Relaxed structures: P31c Ge3N4(10-10) on Pm-3m SrZrO3(110)

1 cell of Ge3N4(10-10) on 2 of SrZrO3(110), with [0001] along [1-10]; the film is strained by +0.9% and −1.4% in the plane and +0.2% along its normal. The learned potential PET-MAD placed the film on the substrate, for up to three pairs of terminations. DFT then relaxed up to 6 Å on each side of the interface, with the rest of the substrate held and the rest of the film rigid, and the same atoms of each slab alone.

The interface (36 Ge, 48 N, 42 O, 14 Sr and 14 Zr atoms), relaxed in r2SCAN+rVV10:
154
Lattice="0 5.8546 0 -8.2797 0 0 0 0 56" pbc="T T F"
O -6.205 4.827 7.517
O -2.065 4.827 7.517
O -8.277 2.68 8.225
O -4.138 2.68 8.225
Sr -8.278 0.119 8.374
Sr -4.138 0.119 8.374
Zr -6.208 3.133 8.428
Zr -2.068 3.133 8.428
O -6.208 1.164 9.588
O -2.068 1.164 9.588
O -6.211 4.005 10.188
O -2.071 4.005 10.188
Zr -6.209 0.033 11.266
Zr -2.07 0.033 11.266
O -4.139 5.761 11.307
O 0.001 5.761 11.307
Sr -4.14 3.079 11.472
Sr 0 3.079 11.472
O -6.21 1.464 12.782
O -2.07 1.464 12.782
O -6.21 4.391 12.782
O -2.07 4.391 12.782
Sr -4.14 0 14.246
Sr 0 0 14.246
Zr -6.21 2.927 14.246
O -4.14 2.927 14.246
Zr -2.07 2.927 14.246
O 0 2.927 14.246
O -6.21 1.464 15.709
O -2.07 1.464 15.709
O -6.21 4.391 15.709
O -2.07 4.391 15.709
Zr -6.21 0 17.173
O -4.14 0 17.173
Zr -2.07 0 17.173
O 0 0 17.173
Sr -4.14 2.927 17.173
Sr 0 2.927 17.173
O -6.21 1.464 18.637
O -2.07 1.464 18.637
O -6.21 4.391 18.637
O -2.07 4.391 18.637
Sr -4.14 0 20.1
Sr 0 0 20.1
Zr -6.21 2.927 20.1
O -4.14 2.927 20.1
Zr -2.07 2.927 20.1
O 0 2.927 20.1
O -6.21 1.464 21.564
O -2.07 1.464 21.564
O -6.21 4.391 21.564
O -2.07 4.391 21.564
O -0.001 5.807 22.837
Sr -4.058 3.024 22.927
Sr -0.107 2.98 22.928
Zr -6.249 5.85 23.018
O -4.146 0.042 23.133
Zr -2.018 0.006 23.088
O -6.264 3.973 24.076
O -2.081 4.093 24.264
O -6.394 1.203 24.726
O -1.918 1.248 24.727
Sr -3.992 0.197 25.707
Zr -6.25 2.961 25.721
O -4.177 2.71 25.835
Zr -2.097 3.171 26.129
O 0.001 2.854 26.171
Sr -0.206 0.269 26.365
O -6.144 5.032 26.484
O -2.214 4.914 26.872
Ge -5.96 4.774 28.169
N -5.703 2.918 28.344
N -2.601 2.206 28.413
N -4.936 0.154 28.911
Ge -4.279 1.92 28.89
N -7.669 4.523 28.881
N -0.021 1.487 29.159
Ge -7.191 2.838 29.484
Ge -1.733 1.831 29.995
Ge -8.079 5.779 30.112
Ge -4.956 0.038 30.747
N -1.473 0.122 30.806
N -4.092 1.67 30.831
N -6.681 2.909 31.256
N -1.339 3.11 31.346
N -4.057 4.454 31.317
N -6.682 5.826 31.31
Ge -4.949 2.942 31.835
Ge -2.289 4.664 31.771
Ge -8.103 2.886 32.395
Ge -7.024 5.804 33.072
N -7.982 1.435 33.504
N -8.029 4.365 33.481
N -2.549 5.001 33.593
N -4.897 3.032 33.672
N -5.452 0.1 33.992
Ge -4.216 4.631 34.28
Ge -1.119 4.63 34.689
Ge -5.258 1.703 34.881
Ge -0.077 1.703 35.289
N -1.314 3.026 35.576
N -0.754 0.102 35.898
N -6.689 2.075 35.975
N -3.889 1.438 36.089
N -3.84 4.364 36.065
Ge -2.874 2.877 36.538
Ge -3.954 5.808 37.165
Ge -0.813 5.803 37.727
Ge -6.454 1.684 37.757
N -5.579 0.085 38.021
N -8.189 1.43 38.327
N -2.542 2.888 38.344
N -2.543 5.814 38.345
N -8.191 4.357 38.362
N -5.576 3.012 38.669
Ge -6.455 4.609 38.932
Ge -0.814 2.874 38.963
Ge -3.951 2.88 39.525
Ge -2.873 5.803 40.151
N -3.843 1.435 40.623
N -3.889 4.365 40.601
N -6.688 5.001 40.712
N -0.757 3.032 40.792
N -1.312 0.1 41.111
Ge -0.076 4.631 41.399
Ge -5.258 4.63 41.809
Ge -1.118 1.703 42
Ge -4.217 1.703 42.408
N -5.454 3.026 42.696
N -4.894 0.102 43.018
N -2.549 2.075 43.095
N -8.029 1.438 43.208
N -7.979 4.364 43.184
Ge -7.032 2.876 43.623
Ge -8.094 5.818 44.282
Ge -4.955 5.834 44.844
Ge -2.288 1.725 44.919
N -1.359 0.151 45.255
N -6.681 0.011 45.432
N -4.06 1.485 45.385
N -6.716 2.881 45.4
N -4.143 4.514 45.803
Ge -4.991 2.914 45.922
N -1.473 3.013 45.924
Ge -8.08 2.856 46.642
Ge -1.681 4.785 46.65
Ge -7.137 5.753 47.215
N 0 4.45 47.487
Ge -4.189 4.846 47.748
N -4.936 3.095 47.826
N -7.613 1.588 47.882
N -2.579 5.349 48.089
N -5.605 0.002 48.301
Ge -5.902 1.787 48.508

The strained slab of P31c Ge3N4(10-10) alone (36 Ge and 48 N atoms), relaxed in r2SCAN+rVV10:
84
Lattice="0 5.8546 0 -8.2797 0 0 0 0 33.6" pbc="T T F"
Ge -5.894 4.713 6.711
N -5.606 2.94 6.864
N -2.566 2.42 7.041
N -4.925 0.178 7.321
N -7.611 4.501 7.284
Ge -4.18 1.936 7.398
N -0.007 1.506 7.654
Ge -7.146 2.805 7.938
Ge -1.686 1.863 8.495
Ge -8.088 5.773 8.515
N -1.474 0.095 9.232
Ge -4.99 5.848 9.225
N -4.146 1.595 9.341
N -6.684 2.916 9.718
N -4.061 4.418 9.766
N -6.716 5.793 9.752
N -1.347 3.095 9.875
Ge -2.289 4.66 10.233
Ge -4.959 2.912 10.308
Ge -8.098 2.891 10.869
Ge -7.031 5.803 11.529
N -8.03 4.366 11.945
N -7.984 1.435 11.968
N -4.898 3.033 12.136
N -2.55 5.002 12.057
N -5.452 0.101 12.456
Ge -4.217 4.632 12.744
Ge -1.12 4.631 13.153
Ge -5.259 1.704 13.345
Ge -0.078 1.704 13.753
N -1.315 3.027 14.04
N -0.755 0.103 14.362
N -6.69 2.076 14.44
N -3.841 4.365 14.529
N -3.89 1.439 14.553
Ge -2.875 2.878 15.002
Ge -3.955 5.809 15.629
Ge -6.455 1.685 16.221
Ge -0.815 5.804 16.191
N -5.58 0.086 16.485
N -8.19 1.431 16.791
N -2.543 2.889 16.808
N -8.192 4.358 16.826
N -2.544 5.815 16.809
N -5.577 3.013 17.133
Ge -0.815 2.875 17.427
Ge -6.455 4.611 17.395
Ge -3.952 2.881 17.989
Ge -2.874 5.804 18.615
N -3.844 1.435 19.087
N -3.89 4.366 19.065
N -6.689 5.002 19.176
N -0.758 3.033 19.255
N -1.313 0.101 19.575
Ge -0.077 4.632 19.863
Ge -5.26 4.631 20.273
Ge -1.119 1.704 20.464
Ge -4.218 1.704 20.872
N -5.455 3.027 21.16
N -4.894 0.103 21.482
N -2.55 2.076 21.559
N -7.98 4.365 21.648
N -8.03 1.439 21.672
Ge -7.033 2.877 22.087
Ge -8.095 5.819 22.746
Ge -4.956 5.835 23.308
Ge -2.289 1.726 23.383
N -1.359 0.152 23.719
N -4.061 1.486 23.849
N -6.682 0.012 23.896
N -6.717 2.882 23.863
N -4.144 4.515 24.266
Ge -4.992 2.915 24.386
N -1.474 3.014 24.388
Ge -8.081 2.857 25.106
Ge -1.682 4.786 25.114
Ge -7.138 5.754 25.679
N -0.001 4.451 25.951
Ge -4.19 4.847 26.212
N -7.614 1.589 26.346
N -4.937 3.096 26.29
N -2.579 5.35 26.553
N -5.606 0.003 26.765
Ge -5.903 1.788 26.972
